Relaxed structures from a DFT study of interstitial H near the interface of amorphous HfO2 on amorphous SiO2

They can include metastable forms and reference structures, such as a clean host or a free molecule. Learned potentials proposed many of the starting structures, and made any amorphous part.

A periodic cell (HHf40O150Si35, charge +1), relaxed in r2SCAN:
226
Lattice="11 0 0 0 11 0 0 0 24.3671" pbc="T T T"
O 7.02 3.702 0.012
Si 7.976 2.388 0.149
Hf 8.036 7.372 0.145
Hf 3.314 10.804 0.216
O 1.193 3.286 0.561
O 0.801 8.754 0.568
O 7.016 1.285 0.918
Hf 4.322 7.636 0.903
O 9.292 2.823 1.041
Hf 10.59 4.638 1.157
O 6.241 8.028 1.201
O 1.627 0.303 1.259
O 9.035 8.73 1.412
Hf 10.815 10.417 1.368
O 8.705 5.843 1.475
Hf 7.268 10.12 1.486
O 3.974 0.935 1.862
O 3.448 9.321 1.868
O 9.012 0.171 1.981
Hf 2.215 2.136 2.074
O 0.641 5.904 2.292
O 4.16 3.417 2.516
O 3.435 6.742 2.474
Hf 5.648 1.992 2.688
O 0.164 1.454 2.911
O 5.83 10.835 2.925
O 7.371 3.051 2.956
O 0.2 9.169 3.005
Hf 9.236 1.919 3.094
O 9.812 4.152 3.22
Hf 7.895 5.004 3.2
Hf 1.626 7.666 3.224
O 7.535 9.175 3.309
O 1.526 3.508 3.412
Hf 9.333 8.321 3.426
Hf 3.72 10.495 3.498
O 5.975 5.543 3.621
Hf 4.005 5.12 3.666
O 2.541 1.047 3.922
Hf 0.384 5.023 4.337
O 8.341 6.698 4.324
O 8.183 0.635 4.364
O 10.917 7.14 4.422
O 2.756 8.799 4.464
O 5.369 1.737 4.63
O 2.192 6.02 4.596
Hf 6.671 10.152 4.85
Hf 1.121 2.021 4.997
O 9.998 2.369 5.174
O 4.681 10.227 5.221
O 3.889 3.926 5.323
O 9.277 9.127 5.33
O 7.634 4.455 5.436
O 6.154 8.223 5.449
O 4.488 6.334 5.573
O 0.289 0.205 5.683
Hf 6.553 6.27 5.681
O 1.281 3.915 5.829
O 10.178 5.332 6.038
Hf 9.207 0.381 6.082
Hf 4.132 8.415 6.129
Hf 9.842 7.341 6.24
Hf 4.468 2.247 6.338
O 2.441 1.68 6.619
Hf 9.07 3.66 6.566
Hf 2.77 5.201 6.582
O 7.303 10.692 6.703
O 8.05 6.824 7.063
O 0.48 8.094 7.137
O 8.391 1.87 7.169
Hf 0.841 10.135 7.232
O 2.787 9.751 7.348
O 4.892 0.608 7.537
O 3.194 7.058 7.475
O 5.933 2.93 7.603
O 9.823 10.367 7.781
O 3.438 3.74 7.948
O 5.096 8.804 7.893
O 0.032 3.079 8.032
O 1.267 5.561 8.011
O 5.839 5.809 8.094
Hf 6.778 1.018 8.229
Hf 1.856 2.291 8.498
O 8.816 4.292 8.487
O 0.927 0.496 8.712
Hf 1.689 7.465 8.785
Hf 4.024 10.388 8.945
Hf 7.806 6.08 8.96
Hf 5.129 4.051 9.246
Hf 10.843 4.683 9.216
O 9.819 6.564 9.218
Hf 4.914 7.418 9.32
O 3.354 1.332 9.523
O 0.445 8.986 9.615
O 6.096 10.502 9.596
O 8.445 1.148 9.663
O 3.197 8.538 9.671
O 6.947 7.659 9.796
Hf 10.126 10.846 9.751
O 3.813 5.835 9.951
O 5.981 2.249 10.07
O 6.892 4.668 10.201
O 1.416 3.606 10.295
O 1.089 6.307 10.475
Hf 7.997 2.949 10.573
O 9.091 9.312 10.681
O 9.854 3.77 10.896
Hf 10.433 7.7 10.886
O 4.004 3.689 11.043
Hf 7.074 9.406 10.966
O 10.845 0.973 11.166
O 5.137 8.379 11.295
O 3.896 10.635 11.291
Hf 4.22 1.713 11.403
Hf 2.609 5.126 11.438
O 8.956 6.628 11.814
Hf 0.288 2.702 11.878
Si 4.191 9.344 12.21
O 7.338 10.904 12.207
O 2.386 1.926 12.374
O 7.889 2.462 12.442
O 0.387 7.777 12.598
O 5.457 1.627 12.938
O 7.271 8.211 12.926
O 1.006 4.414 13.015
O 3.477 5.966 13.047
O 2.938 8.719 13.026
Si 7.021 1.228 13.061
Si 8.38 7.027 13.241
O 5.217 9.775 13.433
Si 1.779 1.386 13.804
O 0.32 2.044 13.807
O 1.675 10.802 13.818
O 7.675 5.817 14.058
Si 0.053 7.538 14.146
Si 6.222 8.719 14.107
O 9.441 7.716 14.26
Si 2.195 9.384 14.318
Si 4.333 6.156 14.378
O 5.41 7.368 14.437
O 9.648 4.194 14.493
Si 0.267 4.544 14.497
O 7.462 0.98 14.609
O 5.036 4.7 14.666
O 0.437 6.121 14.794
O 2.81 1.847 14.955
O 0.943 8.607 14.957
Si 8.376 4.906 15.202
O 7.147 9.402 15.238
O 3.265 9.528 15.522
Si 7.73 10.866 15.728
O 3.548 6.439 15.807
O 0.809 3.854 15.872
Si 5.61 3.871 15.897
O 7.206 3.935 15.858
O 5.016 2.416 16.188
O 9.285 10.909 16.218
Si 3.498 1.873 16.386
O 8.883 5.818 16.434
O 0.477 1.354 16.86
O 6.862 0.192 17.053
Si 1.015 2.886 17.138
Si 3.431 9.923 17.062
O 3.416 0.518 17.209
Si 4.274 6.321 17.236
O 2.664 2.924 17.33
O 4.744 4.641 17.29
Si 10.133 0.588 17.429
O 5.737 6.933 17.418
H 3.982 4.048 17.548
O 4.889 9.48 17.552
Si 9.045 5.752 18.034
O 2.391 9.178 18.038
Si 6.212 10.195 18.127
O 9.284 1.734 18.212
O 3.281 6.69 18.42
O 0.344 3.337 18.543
O 8.907 4.232 18.514
O 10.402 6.483 18.489
O 7.137 8.916 18.487
O 10.471 10.497 18.577
Si 6.611 7.408 18.729
O 7.873 6.473 18.83
Si 9.811 3.028 19.038
Si 2.643 8.026 19.151
O 5.933 0.064 19.447
O 1.285 7.604 19.817
Si 10.743 7.199 19.902
O 5.799 7.181 20.092
Si 9.919 10.162 20.077
O 9.909 8.553 20.204
O 3.638 8.546 20.319
O 8.416 10.699 20.316
Si 7.005 0.424 20.601
O 9.652 2.866 20.645
O 7.202 2.017 20.678
O 10.51 6.147 21.112
Si 4.679 7.625 21.17
O 10.873 10.895 21.167
Si 8.303 2.814 21.564
O 3.861 6.338 21.706
O 7.728 4.282 21.899
O 6.353 10.936 21.982
O 5.425 8.485 22.328
Si 0.401 0.349 22.627
O 0.96 1.891 22.582
O 5.163 4.278 22.622
O 1.024 7.534 22.631
Si 10.659 6.599 22.672
O 2.558 4.147 22.769
Si 3.836 5.181 22.87
O 1.709 10.31 22.942
O 8.49 2.037 22.992
Si 6.152 9.755 23.034
Si 6.669 4.642 23.089
O 9.412 7.476 23.131
Si 1.947 2.824 23.498
O 6.813 6.17 23.504
Si 1.584 8.713 23.55
O 10.767 5.357 23.711
O 10.421 0.05 23.846
O 3.184 8.656 23.841
O 7.524 9.381 23.803
O 3.092 1.82 24.06
O 3.921 5.952 24.278
O 5.274 10.321 24.287

A periodic cell (HHf40O150Si35, charge -1), relaxed in r2SCAN:
226
Lattice="11 0 0 0 11 0 0 0 24.3671" pbc="T T T"
O 6.815 3.383 0.017
Si 7.997 2.267 0.144
Hf 4.581 7.013 0.206
Hf 7.935 7.27 0.203
Hf 3.239 10.568 0.344
O 1.111 3.185 0.513
O 0.871 8.425 0.673
O 7.11 1.094 0.905
O 9.254 2.756 1.086
Hf 10.594 4.588 1.121
O 6.208 8.045 1.081
O 1.406 0.255 1.205
Hf 10.765 10.146 1.249
O 8.677 5.722 1.42
O 9.015 8.562 1.369
Hf 7.271 10.004 1.488
O 3.926 0.792 1.897
O 9.122 0.043 1.991
Hf 2.181 2.048 2.035
O 3.108 9.305 2.01
O 3.567 6.59 2.122
O 0.623 5.917 2.195
O 4.221 3.316 2.408
Hf 5.654 1.893 2.636
Hf 1.876 7.715 2.882
O 5.829 10.723 2.897
O 0.221 1.598 3.007
O 7.379 2.939 2.955
O 0.218 9.094 2.962
Hf 9.266 1.841 3.078
O 9.857 4.125 3.199
Hf 7.9 4.903 3.184
O 1.685 3.574 3.318
O 7.577 9.088 3.298
Hf 9.4 8.251 3.444
Hf 3.97 5.045 3.493
O 5.975 5.449 3.569
Hf 3.706 10.452 3.559
O 2.518 1 3.929
Hf 0.439 5.088 4.235
O 8.2 0.559 4.338
O 8.324 6.622 4.258
O 2.28 6.026 4.396
O 10.903 7.099 4.426
O 2.803 8.699 4.451
O 5.333 1.656 4.567
Hf 6.699 10.072 4.833
Hf 1.11 2.043 4.953
O 9.979 2.317 5.179
O 3.926 3.901 5.251
O 9.285 9.064 5.327
O 4.719 10.168 5.256
O 7.651 4.385 5.393
O 6.184 8.161 5.429
Hf 6.56 6.207 5.597
O 4.51 6.292 5.553
O 0.302 0.196 5.672
O 1.308 3.949 5.737
O 10.203 5.278 5.997
Hf 9.212 0.357 6.07
Hf 4.149 8.346 6.1
Hf 9.882 7.274 6.226
Hf 4.471 2.228 6.285
Hf 9.098 3.632 6.543
Hf 2.808 5.174 6.502
O 2.453 1.689 6.58
O 7.31 10.656 6.681
O 8.058 6.736 7.014
O 0.494 8.047 7.134
O 8.387 1.841 7.153
Hf 0.846 10.091 7.199
O 2.794 9.728 7.326
O 3.167 7.028 7.416
O 4.899 0.588 7.514
O 5.935 2.91 7.554
O 9.825 10.318 7.747
O 3.451 3.731 7.89
O 5.103 8.746 7.887
O 0.043 3.065 7.967
O 1.285 5.517 8.004
O 5.828 5.783 8.101
Hf 6.777 0.994 8.205
Hf 1.86 2.264 8.46
O 8.825 4.247 8.478
O 0.915 0.48 8.656
Hf 1.708 7.414 8.773
Hf 7.806 6.042 8.916
Hf 4.037 10.344 8.908
Hf 5.133 4.029 9.2
Hf 10.856 4.644 9.201
O 9.808 6.514 9.234
Hf 4.936 7.387 9.338
O 3.348 1.285 9.479
O 8.461 1.122 9.634
O 0.455 8.956 9.576
O 6.109 10.459 9.578
O 3.213 8.499 9.652
Hf 10.123 10.812 9.709
O 6.971 7.609 9.812
O 3.797 5.816 9.912
O 5.993 2.216 10.012
O 1.423 3.55 10.25
O 6.901 4.637 10.175
Hf 8.012 2.929 10.537
O 1.088 6.284 10.494
O 9.085 9.287 10.638
O 9.879 3.706 10.875
Hf 10.448 7.698 10.879
O 4.018 3.657 10.986
Hf 7.08 9.381 10.976
O 10.879 0.908 11.123
Hf 4.219 1.68 11.35
O 5.154 8.355 11.316
O 3.898 10.595 11.271
Hf 2.622 5.084 11.428
Hf 0.315 2.623 11.868
O 9.027 6.682 11.924
Si 4.215 9.337 12.23
O 7.357 10.917 12.156
O 2.414 1.897 12.341
O 7.871 2.463 12.41
O 0.388 8.017 12.564
O 5.442 1.601 12.876
O 1.068 4.368 12.941
Si 7.005 1.226 13.023
O 3.505 5.95 12.989
O 7.313 8.275 13.005
O 3.001 8.722 13.11
Si 8.445 7.119 13.339
O 5.251 9.802 13.43
Si 1.894 1.459 13.847
O 0.362 1.927 13.762
Si 0.113 7.69 14.11
O 2.056 10.896 14.076
O 9.676 4.202 14.212
O 7.74 5.92 14.159
Si 6.205 8.731 14.164
O 9.507 7.861 14.325
Si 0.272 4.621 14.375
Si 4.342 6.105 14.355
O 5.396 7.363 14.404
Si 2.392 9.392 14.473
O 7.407 0.977 14.571
O 5.081 4.672 14.589
O 0.471 6.201 14.583
O 2.82 2.222 14.912
O 1.038 8.682 14.982
Si 8.432 4.79 15.098
O 7.054 9.454 15.34
O 7.245 3.843 15.704
O 3.507 6.372 15.743
O 3.451 9.364 15.706
O 0.732 3.959 15.775
Si 7.605 10.954 15.782
Si 5.632 3.989 15.957
O 9.138 0.067 16.315
O 4.946 2.558 16.312
Si 3.402 2.075 16.409
O 9.173 5.465 16.36
O 0.282 1.552 16.869
O 3.12 0.59 16.965
O 6.717 0.4 17.053
Si 0.893 3.062 17.102
O 5.166 4.958 17.193
Si 4.265 6.324 17.188
Si 3.392 10.021 17.192
O 2.492 3.012 17.375
O 5.348 7.513 17.419
Si 9.999 0.772 17.501
Si 8.958 5.8 17.913
O 4.739 9.993 18.032
O 7.691 6.729 18.092
O 2.405 9.134 18.119
Si 6.199 10.543 18.309
O 9.209 1.903 18.387
O 0.159 3.636 18.434
O 3.166 6.549 18.355
O 10.274 6.562 18.433
Si 6.514 7.685 18.542
O 7.09 9.205 18.518
O 10.39 10.615 18.563
O 8.682 4.448 18.748
Si 9.72 3.273 19.114
Si 2.647 7.884 19.153
O 6.145 0.46 19.616
Si 10.675 7.221 19.845
O 1.228 7.575 19.804
O 5.999 7.274 20.019
O 9.803 8.565 20.108
Si 9.926 10.172 20.055
O 3.641 8.261 20.375
O 8.547 10.881 20.498
O 7.453 2.357 20.71
O 9.812 3.216 20.75
Si 7.218 0.767 20.767
O 10.386 6.148 21.031
O 0.076 10.654 21.084
Si 5.041 7.948 21.16
H 3.285 5.549 21.39
O 5.735 9.348 21.601
Si 8.49 3.103 21.698
O 7.778 4.479 22.214
O 6.686 0.528 22.272
O 2.441 3.579 22.498
O 5.125 4.13 22.453
O 4.936 7.136 22.517
Si 3.594 4.737 22.566
Si 10.499 6.496 22.614
O 0.877 7.418 22.636
Si 0.382 10.992 22.622
O 0.801 1.547 22.714
Si 6.248 10.118 22.927
O 8.716 2.184 23.033
O 1.72 10.037 23.047
O 9.178 7.288 23.057
Si 6.488 4.487 23.232
Si 1.817 2.515 23.515
O 10.661 5.246 23.632
Si 1.606 8.435 23.616
O 10.29 10.531 23.681
O 7.456 9.442 23.783
O 3.515 5.419 24.03
O 3.183 8.386 23.965
O 5.103 10.387 24.044
O 6.424 5.865 24.095
O 2.983 1.633 24.197

A periodic cell (HHf40O150Si35, net moment 1 μB), relaxed in r2SCAN:
226
Lattice="11 0 0 0 11 0 0 0 24.3671" pbc="T T T"
O 6.788 3.36 0.01
Si 7.995 2.275 0.145
Hf 4.596 7.004 0.187
Hf 7.939 7.28 0.193
Hf 3.247 10.537 0.327
O 1.117 3.186 0.505
O 0.898 8.378 0.658
O 7.154 1.094 0.95
O 9.231 2.796 1.1
Hf 10.579 4.582 1.111
O 6.214 8.059 1.086
O 1.386 0.226 1.236
Hf 10.745 10.088 1.194
O 8.685 5.761 1.446
O 9.013 8.594 1.367
Hf 7.25 9.998 1.495
O 3.925 0.786 1.891
O 9.211 0.08 2.042
Hf 2.195 2.001 1.981
O 3.115 9.293 1.987
O 3.592 6.593 2.112
O 0.614 5.888 2.207
O 4.143 3.334 2.476
Hf 5.616 1.903 2.664
O 0.242 1.72 2.942
Hf 1.866 7.686 2.852
O 0.228 9.073 2.935
O 5.808 10.724 2.903
O 7.35 2.974 2.976
Hf 9.17 1.877 3.094
O 9.825 4.13 3.226
Hf 7.916 4.957 3.216
O 1.448 3.417 3.332
O 7.58 9.104 3.302
Hf 4.053 5.126 3.531
Hf 9.407 8.273 3.451
O 6.017 5.518 3.605
Hf 3.681 10.431 3.552
O 2.482 0.981 3.912
O 8.146 0.586 4.337
Hf 0.379 5.107 4.268
O 2.272 5.952 4.333
O 8.369 6.645 4.308
O 10.924 7.116 4.436
O 2.8 8.661 4.426
O 5.316 1.656 4.576
Hf 6.668 10.065 4.84
Hf 1.118 2.009 5.015
O 9.977 2.291 5.153
O 3.905 3.884 5.237
O 9.296 9.097 5.321
O 4.689 10.164 5.252
O 7.659 4.407 5.43
O 6.164 8.149 5.432
O 4.489 6.274 5.533
O 0.295 0.174 5.676
O 1.301 3.952 5.722
Hf 6.558 6.203 5.693
O 10.193 5.291 6.02
Hf 9.198 0.33 6.061
Hf 4.128 8.342 6.1
Hf 9.873 7.29 6.229
Hf 4.466 2.236 6.306
Hf 2.803 5.155 6.509
O 2.445 1.687 6.597
Hf 9.11 3.61 6.566
O 7.294 10.646 6.675
O 8.067 6.792 7.044
O 8.385 1.826 7.143
O 0.49 8.041 7.132
Hf 0.831 10.08 7.231
O 2.782 9.726 7.329
O 3.15 7.019 7.395
O 4.894 0.585 7.515
O 5.939 2.91 7.551
O 9.805 10.324 7.752
O 0.032 3.069 7.939
O 3.455 3.72 7.881
O 5.093 8.739 7.881
O 1.29 5.502 8.005
O 5.858 5.791 8.042
Hf 6.771 0.991 8.212
Hf 1.848 2.261 8.495
O 8.818 4.25 8.477
O 0.892 0.492 8.667
Hf 1.706 7.405 8.771
Hf 7.822 6.058 8.934
Hf 4.039 10.337 8.914
Hf 5.137 4.029 9.204
Hf 10.852 4.642 9.203
O 9.823 6.511 9.234
Hf 4.941 7.387 9.343
O 3.343 1.277 9.476
O 8.455 1.138 9.633
O 3.215 8.485 9.646
O 0.459 8.961 9.555
O 6.107 10.457 9.577
Hf 10.101 10.828 9.72
O 6.969 7.614 9.814
O 3.823 5.8 9.892
O 5.99 2.222 10.006
O 1.411 3.538 10.241
O 6.888 4.653 10.169
Hf 8.001 2.939 10.546
O 1.101 6.284 10.493
O 9.085 9.29 10.638
O 9.873 3.71 10.871
Hf 10.459 7.709 10.882
O 4.008 3.649 10.976
Hf 7.079 9.383 10.993
O 10.868 0.914 11.131
O 5.15 8.352 11.309
O 3.893 10.586 11.264
Hf 4.203 1.673 11.36
Hf 2.627 5.084 11.436
Hf 0.303 2.626 11.886
O 9.031 6.69 11.907
O 7.368 10.935 12.143
Si 4.215 9.333 12.232
O 2.403 1.895 12.341
O 7.862 2.479 12.415
O 0.395 8.028 12.561
O 5.438 1.6 12.869
O 1.083 4.37 12.935
Si 7.003 1.232 13.024
O 3.517 5.954 12.977
O 7.321 8.28 12.999
O 3.009 8.719 13.119
Si 8.452 7.118 13.33
O 5.267 9.803 13.413
O 0.36 1.927 13.771
Si 1.892 1.457 13.855
O 7.747 5.915 14.139
Si 0.121 7.696 14.11
O 2.061 10.894 14.071
O 9.69 4.208 14.199
Si 6.213 8.734 14.163
O 9.514 7.857 14.316
Si 0.284 4.627 14.375
Si 4.352 6.108 14.351
O 5.404 7.366 14.395
Si 2.399 9.393 14.482
O 7.401 0.98 14.568
O 5.086 4.673 14.578
O 0.488 6.207 14.572
O 2.823 2.221 14.912
O 1.042 8.687 14.985
Si 8.439 4.788 15.085
O 7.06 9.459 15.336
O 7.252 3.84 15.686
O 3.515 6.377 15.735
O 3.46 9.369 15.712
O 0.74 3.964 15.774
Si 7.606 10.96 15.783
Si 5.64 3.99 15.947
O 9.139 0.08 16.309
O 4.953 2.561 16.304
O 9.173 5.465 16.349
Si 3.41 2.077 16.411
O 0.287 1.558 16.866
O 3.13 0.593 16.969
O 6.714 0.405 17.051
Si 0.901 3.067 17.103
O 5.179 4.963 17.181
Si 4.275 6.328 17.181
Si 3.401 10.024 17.201
O 2.5 3.016 17.373
O 5.355 7.519 17.414
Si 10.004 0.776 17.497
Si 8.959 5.797 17.904
O 4.744 9.995 18.049
O 7.694 6.726 18.091
O 2.413 9.134 18.125
Si 6.207 10.546 18.31
O 9.219 1.9 18.396
O 0.168 3.64 18.435
O 3.177 6.548 18.351
O 10.276 6.558 18.423
Si 6.524 7.693 18.534
O 7.106 9.211 18.507
O 10.391 10.609 18.55
O 8.687 4.445 18.743
Si 9.729 3.275 19.113
Si 2.65 7.878 19.151
O 6.164 0.455 19.624
Si 10.675 7.216 19.832
O 1.23 7.563 19.799
O 6.011 7.297 20.017
Si 9.936 10.167 20.041
O 9.807 8.561 20.104
O 3.634 8.245 20.389
O 8.569 10.884 20.515
O 7.461 2.358 20.725
Si 7.236 0.766 20.773
O 9.82 3.223 20.753
O 10.379 6.146 21.024
O 0.104 10.641 21.061
Si 5.043 7.948 21.157
H 3.279 5.557 21.386
O 5.705 9.357 21.625
Si 8.502 3.106 21.703
O 7.79 4.48 22.231
O 6.702 0.527 22.281
O 5.129 4.141 22.446
O 2.457 3.568 22.492
O 4.964 7.12 22.511
Si 3.598 4.741 22.554
Si 10.507 6.491 22.602
O 0.896 7.399 22.617
Si 0.387 10.985 22.596
O 0.799 1.541 22.707
Si 6.253 10.123 22.934
O 8.73 2.192 23.046
O 9.201 7.299 23.069
O 1.72 10.032 23.058
Si 6.49 4.484 23.231
Si 1.811 2.516 23.5
O 10.658 5.244 23.632
Si 1.626 8.413 23.594
O 10.284 10.521 23.646
O 7.463 9.44 23.788
O 3.208 8.391 23.936
O 3.513 5.423 24.021
O 6.437 5.858 24.112
O 5.131 10.402 24.081
O 2.956 1.616 24.211

A periodic cell (HHf40O150Si35, net moment 1 μB), relaxed in r2SCAN:
226
Lattice="11 0 0 0 11 0 0 0 24.3671" pbc="T T T"
O 7.029 3.721 0.148
Hf 8.04 7.4 0.138
Si 7.989 2.401 0.222
Hf 3.311 10.794 0.217
O 0.789 8.738 0.506
O 1.195 3.299 0.571
O 7.018 1.279 0.947
Hf 4.336 7.635 0.891
O 9.32 2.83 1.086
Hf 10.602 4.669 1.129
O 6.248 8.085 1.216
O 1.607 0.293 1.25
Hf 10.809 10.377 1.307
O 9.047 8.743 1.386
O 8.731 5.866 1.471
Hf 7.269 10.123 1.478
O 3.98 0.914 1.865
O 3.436 9.308 1.859
O 9.042 0.176 1.962
Hf 2.22 2.124 2.073
O 0.666 5.904 2.27
O 4.188 3.403 2.512
O 3.467 6.743 2.478
Hf 5.662 1.983 2.7
O 0.204 1.491 2.943
O 5.837 10.816 2.92
O 7.394 3.03 2.982
O 0.217 9.145 2.962
Hf 9.269 1.911 3.106
O 9.836 4.161 3.218
Hf 7.912 4.993 3.195
Hf 1.652 7.656 3.22
O 7.566 9.175 3.296
O 1.585 3.521 3.415
Hf 9.354 8.306 3.409
Hf 3.731 10.48 3.498
O 5.988 5.522 3.617
Hf 4.011 5.101 3.667
O 2.56 1.033 3.923
Hf 0.406 5.015 4.327
O 8.357 6.687 4.311
O 8.203 0.613 4.356
O 10.935 7.128 4.406
O 2.758 8.795 4.464
O 5.38 1.714 4.635
O 2.209 6.015 4.591
Hf 6.685 10.13 4.844
Hf 1.138 2.009 4.997
O 10.014 2.35 5.173
O 4.696 10.204 5.215
O 3.906 3.91 5.323
O 9.302 9.108 5.307
O 7.656 4.445 5.429
O 6.167 8.201 5.431
O 4.499 6.317 5.571
O 0.307 0.187 5.681
Hf 6.561 6.249 5.677
O 1.292 3.906 5.823
O 10.193 5.318 6.024
Hf 9.223 0.359 6.075
Hf 4.14 8.394 6.129
Hf 9.851 7.321 6.225
Hf 4.474 2.225 6.345
O 2.451 1.663 6.614
Hf 9.091 3.637 6.564
Hf 2.777 5.178 6.59
O 7.318 10.663 6.692
O 8.061 6.81 7.052
O 0.486 8.057 7.132
O 8.394 1.847 7.15
Hf 0.854 10.1 7.225
O 2.803 9.741 7.333
O 4.909 0.578 7.531
O 3.175 7.042 7.458
O 5.943 2.902 7.601
O 9.827 10.329 7.759
O 3.446 3.708 7.938
O 5.104 8.762 7.886
O 0.03 3.054 8.002
O 1.273 5.523 8.024
O 5.841 5.776 8.071
Hf 6.792 0.989 8.227
Hf 1.854 2.257 8.504
O 8.817 4.257 8.475
O 0.92 0.467 8.697
Hf 1.684 7.425 8.803
Hf 7.799 6.04 8.94
Hf 4.044 10.359 8.943
Hf 5.13 4.019 9.246
Hf 10.841 4.637 9.222
O 9.803 6.506 9.234
Hf 4.91 7.376 9.319
O 3.361 1.298 9.508
O 8.454 1.126 9.646
O 0.432 8.945 9.595
O 6.116 10.455 9.587
O 3.196 8.51 9.654
Hf 10.114 10.798 9.735
O 6.945 7.601 9.803
O 3.804 5.798 9.927
O 5.986 2.209 10.059
O 6.896 4.632 10.191
O 1.414 3.548 10.268
O 1.079 6.275 10.497
Hf 7.996 2.911 10.582
O 9.064 9.266 10.646
O 9.86 3.709 10.883
Hf 10.403 7.669 10.887
O 4.019 3.654 11.028
Hf 7.058 9.352 10.991
O 10.852 0.905 11.146
O 5.125 8.327 11.276
O 3.924 10.598 11.254
Hf 4.236 1.678 11.401
Hf 2.605 5.075 11.453
Hf 0.297 2.628 11.878
O 8.98 6.613 11.904
Si 4.187 9.307 12.188
O 7.367 10.871 12.178
O 2.401 1.9 12.341
O 7.884 2.421 12.444
O 0.352 7.915 12.563
O 5.47 1.553 12.927
O 1.036 4.369 12.96
O 3.48 5.923 13.02
O 7.248 8.174 12.969
O 2.909 8.723 12.979
Si 7.038 1.171 13.068
Si 8.393 7.035 13.326
O 5.222 9.725 13.4
Si 1.865 1.461 13.842
O 0.344 1.964 13.774
O 1.933 10.883 13.998
Si 0.053 7.617 14.11
Si 6.17 8.657 14.148
O 7.712 5.857 14.197
O 9.642 4.16 14.27
O 9.449 7.8 14.298
Si 2.287 9.372 14.345
Si 0.241 4.571 14.415
Si 4.305 6.054 14.395
O 5.356 7.308 14.451
O 7.509 0.884 14.593
O 5.044 4.619 14.63
O 0.42 6.155 14.638
O 2.825 2.185 14.902
O 0.975 8.648 14.928
Si 8.414 4.757 15.171
O 7.075 9.355 15.289
O 3.397 9.334 15.508
Si 7.864 10.758 15.684
O 7.214 3.823 15.79
O 0.706 3.923 15.818
O 3.448 6.311 15.77
O 9.455 10.626 15.943
Si 5.593 3.941 15.999
Si 3.367 2.038 16.417
O 4.929 2.493 16.353
O 9.17 5.42 16.438
O 0.239 1.493 16.764
O 3.055 0.546 16.93
Si 3.478 10 16.97
Si 10.698 10.964 16.974
O 7.279 0.216 17.121
Si 0.832 2.965 17.111
O 5.087 4.891 17.238
Si 4.159 6.236 17.232
O 2.441 2.948 17.388
O 5.007 10.051 17.361
O 5.2 7.444 17.549
Si 8.95 5.874 17.964
O 7.587 6.681 18.029
O 2.607 9.131 18.002
H 7.998 2.099 18.068
Si 6.314 10.445 18.144
O 8.925 2.072 18.313
O 3.032 6.468 18.378
O 10.191 6.776 18.449
O 0.102 3.476 18.474
O 10.313 10.674 18.538
Si 6.407 7.548 18.627
O 6.935 9.07 18.723
O 8.768 4.615 18.947
Si 9.632 3.271 19.134
Si 2.66 7.912 19.064
O 6.023 0.431 19.376
O 1.225 7.783 19.73
Si 10.686 7.372 19.864
O 5.957 7.022 20.099
Si 9.885 10.319 20.052
O 3.729 8.352 20.213
O 9.86 8.713 20.246
O 8.419 10.884 20.413
Si 6.997 0.591 20.649
O 9.655 2.969 20.744
O 7.162 2.174 20.861
O 10.493 6.255 21.035
Si 4.782 7.508 21.115
O 10.923 10.997 21.105
Si 8.336 2.915 21.686
O 3.954 6.257 21.711
O 6.273 10.939 21.926
O 7.794 4.381 22.088
O 5.454 8.452 22.268
Si 0.423 0.365 22.589
O 0.976 1.905 22.598
Si 10.661 6.61 22.617
O 1.031 7.539 22.581
O 5.185 4.218 22.744
O 2.573 4.135 22.776
Si 3.861 5.147 22.901
O 1.729 10.315 22.911
Si 6.138 9.746 22.98
O 8.517 2.076 23.078
O 9.398 7.451 23.114
Si 6.663 4.656 23.225
Si 1.955 2.829 23.516
Si 1.599 8.711 23.502
O 6.717 6.19 23.641
O 10.784 5.364 23.66
O 10.43 0.029 23.792
O 3.19 8.649 23.828
O 7.513 9.396 23.769
O 3.09 1.827 24.101
O 5.256 10.309 24.238
O 3.885 5.949 24.295
